Relaxed point defects in W2NiPt3 (Pm)

Each is one defect in a periodic cell, named by the atoms that it adds and removes. Nearby atoms may have rearranged, and its site needn't be the most stable one. Unless it was free, the lattice is the bulk crystal's, which may come from another functional.

One Ni vacancy (Ni7Pt24W16), relaxed in r2SCAN:
47
Lattice="4.7622 0 -8.1791 -4.7959 0 -8.1986 2.398 8.9057 4.0993" pbc="T T T"
Pt 1.552 2.212 -13.615
W 2.317 0 -12.298
W -0.737 2.227 -12.325
W 2.312 4.443 -12.294
Pt -0.073 0 -10.983
Pt -0.073 4.444 -10.954
Pt 1.629 2.217 -10.883
Pt 1.64 6.701 -10.875
Ni -2.452 0 -9.542
Ni 2.321 0 -9.528
Pt -0.812 2.217 -9.525
Pt 3.964 2.238 -9.519
Ni 2.329 4.446 -9.546
Pt 3.95 6.694 -9.516
W -0.064 0 -8.2
W 4.702 0 -8.205
W -3.132 2.212 -8.215
W 1.657 2.219 -8.212
W -0.065 4.455 -8.207
W 4.71 4.463 -8.194
W 1.66 6.679 -8.226
Pt -2.448 4.448 -6.862
Pt 2.325 4.462 -6.855
Pt -2.453 0 -6.841
Pt 2.347 0 -6.826
Pt -0.753 2.225 -6.788
Pt 4.038 2.205 -6.776
Pt -0.749 6.677 -6.792
Pt 4.027 6.689 -6.784
Ni -0.053 0 -5.441
Pt 1.587 2.224 -5.432
Ni -0.055 4.453 -5.45
Ni 4.727 4.459 -5.447
Pt 1.586 6.688 -5.426
Pt 6.362 6.667 -5.42
W 2.319 0 -4.098
W -0.725 2.235 -4.125
W 2.333 4.45 -4.108
W -0.734 6.694 -4.115
W 4.055 6.687 -4.112
Pt -0.05 4.458 -2.763
Pt -0.06 0 -2.747
Pt 1.649 2.229 -2.692
Pt 1.645 6.681 -2.689
Ni 2.343 4.452 -1.35
Pt 3.985 6.682 -1.333
W 1.672 6.671 -0.025
